Relaxed surfaces of Ho4GaS3 (Pm-3m)

Miller indices refer to the conventional cell with roughly a = 5.5 Å. A slab's termination, or an adsorbate's site, needn't be the most stable one. Unless it was free, the lattice is the bulk crystal's, which may come from another functional.

A (100) slab (3 Ga, 12 Ho and 9 S atoms), relaxed in PBEsol with the first 8 atoms held:
24
Lattice="5.5087 0 0 0 5.5087 0 0 0 29.1116" pbc="T T F"
S 0 0 13.179
Ho 2.754 0 13.179
Ho 0 2.754 13.179
Ga 2.754 2.754 13.179
Ho 0 0 15.933
S 2.754 0 15.933
S 0 2.754 15.933
Ho 2.754 2.754 15.933
Ga 2.754 2.754 7.516
S 0 0 7.662
Ho 2.754 0 7.796
Ho 0 2.754 7.796
Ho 0 0 10.422
Ho 2.754 2.754 10.385
S 2.754 0 10.452
S 0 2.754 10.452
S 0 0 18.605
Ho 2.754 0 18.702
Ho 0 2.754 18.702
Ga 2.754 2.754 18.702
Ho 0 0 21.207
Ho 2.754 2.754 21.378
S 2.754 0 21.591
S 0 2.754 21.591
